Relaxed structures: In0.5Ga0.5As0.25P0.75/In0.375Ga0.625P on GaAs(001)

Each layer is strained to the substrate's lattice, and an alloy is one quasirandom cell.

A superlattice of the two layers (As5Ga29In19P43), relaxed in r2SCAN:
96
Lattice="7.9917 0 0 0 7.9917 0 0 0 33.9813" pbc="T T T"
Ga 4.015 4.045 0.747
Ga 7.983 4.066 0.708
Ga 4.015 7.926 0.738
In 7.987 7.917 0.733
P 1.996 4.113 2.024
P 6.006 4.031 2.089
P 2.113 7.867 2.131
P 5.894 7.959 2.176
Ga 5.997 2.018 3.426
In 2.005 2.027 3.478
Ga 2.043 5.953 3.507
Ga 5.97 5.971 3.495
P 7.869 1.981 4.843
P 0 6 4.755
P 4.018 5.902 4.887
As 4.127 2.089 4.988
In 7.914 4.024 6.325
Ga 4.087 4.079 6.39
In 4.03 7.917 6.448
In 7.946 7.953 6.368
As 2.088 4.001 7.765
P 1.964 0.001 7.892
P 5.913 4.11 7.894
P 6.018 7.879 8.015
In 1.994 2.003 9.418
In 5.99 2.033 9.379
In 1.979 5.993 9.421
Ga 6.006 5.958 9.385
P 7.87 5.885 10.827
P 7.976 2.113 10.938
As 4.106 6.004 10.937
As 4.005 1.977 11.057
Ga 7.943 4.038 12.309
In 7.943 7.96 12.294
Ga 4.022 4.025 12.379
Ga 4.044 7.95 12.439
P 1.98 4.104 13.609
P 5.99 3.998 13.737
P 2.058 7.877 13.717
P 5.936 0.003 13.861
In 1.974 2.028 15.078
Ga 6.003 2.037 15.137
Ga 2.01 5.954 15.087
Ga 5.974 5.96 15.118
P 0.002 5.909 16.386
P 7.9 2.092 16.541
P 3.986 5.971 16.463
As 4.066 2.005 16.63
Ga 4.001 4.097 17.916
Ga 7.973 4.062 17.863
Ga 4.002 7.878 17.91
In 7.973 7.937 17.907
P 1.984 4.102 19.2
P 5.997 4.123 19.226
P 2.102 7.879 19.313
P 5.878 7.865 19.341
In 2.038 2.032 20.676
In 5.949 2.034 20.676
Ga 2.02 5.952 20.695
Ga 5.966 5.955 20.725
P 0.004 5.989 21.997
P 7.99 1.991 22.135
P 3.987 5.884 22.1
P 3.994 2.109 22.261
In 0.002 4.025 23.607
Ga 3.993 4.032 23.611
In 0.003 7.953 23.609
In 3.994 7.957 23.607
P 2.105 4.013 25.047
P 5.887 4.014 25.044
P 2 7.989 25.16
P 5.994 7.988 25.156
Ga 2.036 2.038 26.421
Ga 5.96 2.038 26.42
Ga 2.034 5.968 26.411
Ga 5.962 5.968 26.41
P 0.004 2.115 27.703
P 0.003 5.89 27.657
P 3.997 1.995 27.812
P 3.998 5.999 27.766
Ga 0.004 4.034 29.107
Ga 3.998 4.027 29.099
In 0.006 7.971 29.098
Ga 3.998 7.958 29.139
P 2.017 4.08 30.429
P 5.983 4.075 30.422
P 2.092 7.901 30.543
P 5.908 7.907 30.534
In 2.04 2.032 31.932
In 5.963 2.031 31.934
Ga 2.042 5.952 31.897
Ga 5.963 5.954 31.873
P 7.985 5.899 33.168
P 4.019 5.966 33.29
P 0.007 2.091 33.411
P 4 2.002 33.517
